Relaxed structures from a DFT study of O3 adsorbed on hydroxylated anatase TiO2(001), with 4.7 terminal OH per nm²

They can include metastable forms and reference structures, such as a clean host or a free molecule. Learned potentials proposed many of the starting structures, and made any amorphous part.

A slab (H12O81Ti36), relaxed in r2SCAN+rVV10 with the first 63 atoms held:
129
Lattice="11.3252 0 0 0 11.3252 0 0 0 29" pbc="T T F"
H 8.209 0.358 5
H 1.219 0.565 5.51
H 5.074 3.08 5.616
O 7.602 0.597 5.709
H 11.316 2.146 5.725
O 0.296 0.587 5.818
O 3.492 0.589 5.821
H 3.692 1.567 5.768
H 7.426 2.144 5.76
O 11.254 3.138 5.788
O 4.137 3.077 5.883
O 7.269 3.125 5.881
O 0.017 5.879 6.621
O 3.733 5.895 6.627
O 7.56 5.909 6.598
O 11.28 9.149 6.622
O 3.805 9.166 6.598
O 7.571 9.197 6.658
Ti 11.31 4.165 7.205
Ti 3.755 10.856 7.22
Ti 7.536 10.867 7.233
Ti 3.772 4.221 7.28
Ti 7.527 4.213 7.252
Ti 11.322 10.812 7.269
Ti -0.001 7.499 7.414
Ti 3.772 7.538 7.405
Ti 7.549 7.511 7.417
O 9.453 11.131 7.65
O 5.666 11.151 7.643
O 1.909 3.917 7.657
O 9.411 4.004 7.693
O 5.644 4.198 7.778
O 5.663 7.532 7.775
O 9.434 7.519 7.785
O 1.884 7.566 7.78
O 1.871 10.9 7.752
O 3.765 3.738 9.233
O 7.541 3.722 9.218
O 11.323 3.737 9.187
O 7.551 11.246 9.197
O 11.315 11.25 9.237
O 3.781 11.277 9.204
O 3.774 7.502 9.328
O 7.546 7.479 9.333
O 11.324 7.494 9.337
Ti 1.874 3.714 9.639
Ti 9.431 3.734 9.633
Ti 5.655 11.305 9.639
Ti 9.438 11.298 9.65
Ti 5.659 3.75 9.663
Ti 1.887 7.501 9.727
Ti 5.658 7.518 9.728
Ti 9.437 7.51 9.728
Ti 1.89 11.271 9.658
O 1.877 1.839 10.058
O 5.665 1.846 10.059
O 9.434 1.844 10.06
O 1.883 5.615 10.093
O 5.657 5.631 10.125
O 9.435 5.617 10.103
O 1.894 9.389 10.119
O 5.66 9.404 10.093
O 9.427 9.398 10.096
O 5.65 11.289 11.612
O 9.439 11.297 11.637
O 1.87 3.719 11.674
O 5.669 3.722 11.693
O 9.427 3.725 11.678
O 1.883 7.509 11.674
O 5.661 7.516 11.698
O 9.43 7.51 11.686
O 1.885 11.291 11.652
Ti 1.885 9.409 12.038
Ti 5.66 9.41 12.029
Ti 9.433 9.416 12.028
Ti 5.656 1.833 12.087
Ti 1.883 1.853 12.106
Ti 9.432 1.868 12.093
Ti 1.874 5.606 12.099
Ti 5.668 5.59 12.124
Ti 9.431 5.605 12.125
O 3.772 9.405 12.43
O 7.547 9.406 12.42
O 11.322 9.388 12.425
O 3.765 1.837 12.531
O 7.556 1.806 12.518
O 11.311 1.809 12.544
O 3.775 5.616 12.53
O 11.319 5.599 12.54
O 7.539 5.618 12.574
O 5.667 1.49 13.996
O 1.89 6.006 14.003
O 1.884 9.425 13.991
O 9.435 9.435 13.974
O 5.661 9.466 13.977
O 1.882 1.663 14.076
O 9.42 1.733 14.104
O 5.631 5.787 14.113
O 9.447 5.887 14.061
Ti 3.774 9.42 14.346
Ti 7.547 9.407 14.342
Ti 11.321 9.412 14.343
Ti 3.78 1.408 14.509
Ti 7.546 1.402 14.491
Ti 11.311 1.432 14.517
Ti 0.002 6.103 14.514
Ti 3.771 6.09 14.48
Ti 7.555 6.061 14.558
O 3.803 7.769 15.111
O 7.526 7.782 15.126
O 11.311 7.803 15.15
O 7.582 11.063 15.129
O 11.32 11.088 15.11
O 3.755 11.053 15.15
O 3.988 2.459 15.938
O 7.217 2.509 15.925
O 3.447 4.963 15.912
O 0.174 5.051 15.921
O 0.027 2.501 16.01
H 3.829 3.449 15.979
H 0.02 4.065 15.993
O 7.619 5.058 15.992
H 7.567 4.067 16.061
H 6.291 2.496 16.221
H 2.523 4.996 16.213
H 0.697 2.319 16.692
O 2.273 0.5 17.469
O 2.041 2.533 18.133
O 2.58 1.397 18.285

A slab (H12O81Ti36), relaxed in r2SCAN+rVV10 with the first 63 atoms held:
129
Lattice="11.3252 0 0 0 11.3252 0 0 0 29" pbc="T T F"
H 8.209 0.358 5
H 1.219 0.565 5.51
H 5.074 3.08 5.616
O 7.602 0.597 5.709
H 11.316 2.146 5.725
O 0.296 0.587 5.818
O 3.492 0.589 5.821
H 3.692 1.567 5.768
H 7.426 2.144 5.76
O 11.254 3.138 5.788
O 4.137 3.077 5.883
O 7.269 3.125 5.881
O 0.017 5.879 6.621
O 3.733 5.895 6.627
O 7.56 5.909 6.598
O 11.28 9.149 6.622
O 3.805 9.166 6.598
O 7.571 9.197 6.658
Ti 11.31 4.165 7.205
Ti 3.755 10.856 7.22
Ti 7.536 10.867 7.233
Ti 3.772 4.221 7.28
Ti 7.527 4.213 7.252
Ti 11.322 10.812 7.269
Ti -0.001 7.499 7.414
Ti 3.772 7.538 7.405
Ti 7.549 7.511 7.417
O 9.453 11.131 7.65
O 5.666 11.151 7.643
O 1.909 3.917 7.657
O 9.411 4.004 7.693
O 5.644 4.198 7.778
O 5.663 7.532 7.775
O 9.434 7.519 7.785
O 1.884 7.566 7.78
O 1.871 10.9 7.752
O 3.765 3.738 9.233
O 7.541 3.722 9.218
O 11.323 3.737 9.187
O 7.551 11.246 9.197
O 11.315 11.25 9.237
O 3.781 11.277 9.204
O 3.774 7.502 9.328
O 7.546 7.479 9.333
O 11.324 7.494 9.337
Ti 1.874 3.714 9.639
Ti 9.431 3.734 9.633
Ti 5.655 11.305 9.639
Ti 9.438 11.298 9.65
Ti 5.659 3.75 9.663
Ti 1.887 7.501 9.727
Ti 5.658 7.518 9.728
Ti 9.437 7.51 9.728
Ti 1.89 11.271 9.658
O 1.877 1.839 10.058
O 5.665 1.846 10.059
O 9.434 1.844 10.06
O 1.883 5.615 10.093
O 5.657 5.631 10.125
O 9.435 5.617 10.103
O 1.894 9.389 10.119
O 5.66 9.404 10.093
O 9.427 9.398 10.096
O 5.64 11.285 11.608
O 9.453 11.293 11.639
O 1.894 3.721 11.663
O 5.667 3.72 11.695
O 9.405 3.722 11.669
O 1.877 7.512 11.671
O 5.659 7.52 11.698
O 9.446 7.506 11.693
O 1.873 11.295 11.662
Ti 1.87 9.414 12.048
Ti 5.658 9.41 12.032
Ti 9.452 9.412 12.039
Ti 5.647 1.829 12.08
Ti 1.887 1.867 12.098
Ti 9.422 1.864 12.087
Ti 1.889 5.612 12.09
Ti 5.671 5.59 12.122
Ti 9.432 5.594 12.123
O 3.766 9.41 12.44
O 7.551 9.409 12.423
O 3.758 1.825 12.533
O 7.544 1.787 12.492
O 11.313 1.837 12.523
O 0.001 5.562 12.521
O 3.784 5.623 12.521
O 0 9.384 12.469
O 7.54 5.634 12.567
O 5.666 1.476 13.988
O 1.902 6.012 13.979
O 1.875 9.406 14.005
O 9.443 9.422 13.983
O 5.663 9.476 13.985
O 1.876 1.8 14.102
O 9.401 1.768 14.08
O 5.635 5.779 14.114
O 9.451 5.782 14.07
Ti 7.553 9.4 14.336
Ti -0.001 9.397 14.409
Ti 3.773 9.434 14.351
Ti 3.782 1.439 14.523
Ti 7.542 1.393 14.466
Ti 0.002 1.514 14.484
Ti 0.015 6.016 14.489
Ti 3.775 6.097 14.478
Ti 7.56 6.043 14.557
O 11.287 11.171 14.992
O 11.27 7.705 15.077
O 3.808 7.779 15.112
O 7.548 7.764 15.111
O 3.712 11.076 15.143
O 7.606 11.059 15.121
O 4.065 2.49 15.926
O 7.233 2.493 15.918
O 0.312 4.993 15.912
O 3.414 4.976 15.897
H 3.863 3.469 15.989
H 0.14 4.014 16.043
O 7.599 5.051 16.007
O 11.197 2.497 16.065
H 7.537 4.06 16.054
H 2.468 4.962 16.137
H 6.303 2.473 16.21
H 10.426 2.358 16.627
O 1.046 9.448 16.71
O 10.238 9.474 16.848
O 0.019 9.457 17.449

A slab (H12O81Ti36), relaxed in r2SCAN+rVV10 with the first 63 atoms held:
129
Lattice="11.3252 0 0 0 11.3252 0 0 0 29" pbc="T T F"
H 8.209 0.358 5
H 1.219 0.565 5.51
H 5.074 3.08 5.616
O 7.602 0.597 5.709
H 11.316 2.146 5.725
O 0.296 0.587 5.818
O 3.492 0.589 5.821
H 3.692 1.567 5.768
H 7.426 2.144 5.76
O 11.254 3.138 5.788
O 4.137 3.077 5.883
O 7.269 3.125 5.881
O 0.017 5.879 6.621
O 3.733 5.895 6.627
O 7.56 5.909 6.598
O 11.28 9.149 6.622
O 3.805 9.166 6.598
O 7.571 9.197 6.658
Ti 11.31 4.165 7.205
Ti 3.755 10.856 7.22
Ti 7.536 10.867 7.233
Ti 3.772 4.221 7.28
Ti 7.527 4.213 7.252
Ti 11.322 10.812 7.269
Ti -0.001 7.499 7.414
Ti 3.772 7.538 7.405
Ti 7.549 7.511 7.417
O 9.453 11.131 7.65
O 5.666 11.151 7.643
O 1.909 3.917 7.657
O 9.411 4.004 7.693
O 5.644 4.198 7.778
O 5.663 7.532 7.775
O 9.434 7.519 7.785
O 1.884 7.566 7.78
O 1.871 10.9 7.752
O 3.765 3.738 9.233
O 7.541 3.722 9.218
O 11.323 3.737 9.187
O 7.551 11.246 9.197
O 11.315 11.25 9.237
O 3.781 11.277 9.204
O 3.774 7.502 9.328
O 7.546 7.479 9.333
O 11.324 7.494 9.337
Ti 1.874 3.714 9.639
Ti 9.431 3.734 9.633
Ti 5.655 11.305 9.639
Ti 9.438 11.298 9.65
Ti 5.659 3.75 9.663
Ti 1.887 7.501 9.727
Ti 5.658 7.518 9.728
Ti 9.437 7.51 9.728
Ti 1.89 11.271 9.658
O 1.877 1.839 10.058
O 5.665 1.846 10.059
O 9.434 1.844 10.06
O 1.883 5.615 10.093
O 5.657 5.631 10.125
O 9.435 5.617 10.103
O 1.894 9.389 10.119
O 5.66 9.404 10.093
O 9.427 9.398 10.096
O 5.64 11.289 11.612
O 9.435 11.292 11.635
O 1.865 3.721 11.672
O 5.671 3.722 11.695
O 9.432 3.721 11.679
O 1.882 7.515 11.662
O 5.657 7.516 11.696
O 9.438 7.503 11.692
O 1.892 11.295 11.657
Ti 1.888 9.415 12.039
Ti 5.653 9.41 12.03
Ti 9.432 9.41 12.028
Ti 5.649 1.833 12.087
Ti 1.885 1.864 12.105
Ti 9.426 1.859 12.092
Ti 1.883 5.619 12.092
Ti 5.665 5.592 12.127
Ti 9.439 5.595 12.133
O 3.769 9.401 12.437
O 7.544 9.402 12.418
O 11.323 9.391 12.425
O 3.759 1.843 12.543
O 7.549 1.804 12.504
O 11.314 1.796 12.541
O 3.773 5.601 12.523
O -0.001 5.59 12.555
O 7.549 5.62 12.58
O 5.67 1.482 13.996
O 1.897 6.116 13.962
O 1.881 9.425 13.993
O 9.432 9.419 13.972
O 5.661 9.472 13.978
O 1.87 1.727 14.103
O 9.411 1.689 14.084
O 5.627 5.821 14.096
O 9.461 5.815 14.095
Ti 7.544 9.392 14.338
Ti 11.32 9.405 14.34
Ti 3.772 9.434 14.361
Ti 0.004 1.432 14.504
Ti 3.784 1.431 14.53
Ti 7.545 1.375 14.475
Ti 0.019 6.086 14.522
Ti 3.761 6.119 14.476
Ti 7.553 6.048 14.555
O 3.815 7.795 15.138
O 7.533 7.764 15.122
O 11.306 7.788 15.141
O 7.584 11.044 15.129
O 11.297 11.087 15.095
O 3.738 11.07 15.159
O 4.03 2.49 15.929
O 7.281 2.469 15.941
O 0.449 5.003 15.88
O 3.371 4.973 15.854
O 11.215 2.517 16
H 3.831 3.469 15.981
H 0.219 4.031 15.977
H 7.498 4.035 16.032
O 7.506 5.031 15.989
H 2.413 4.958 16.066
H 6.376 2.416 16.294
H 10.439 2.451 16.569
O 9.624 6.51 17.101
O 9.604 4.426 17.657
O 9.581 5.638 18.006
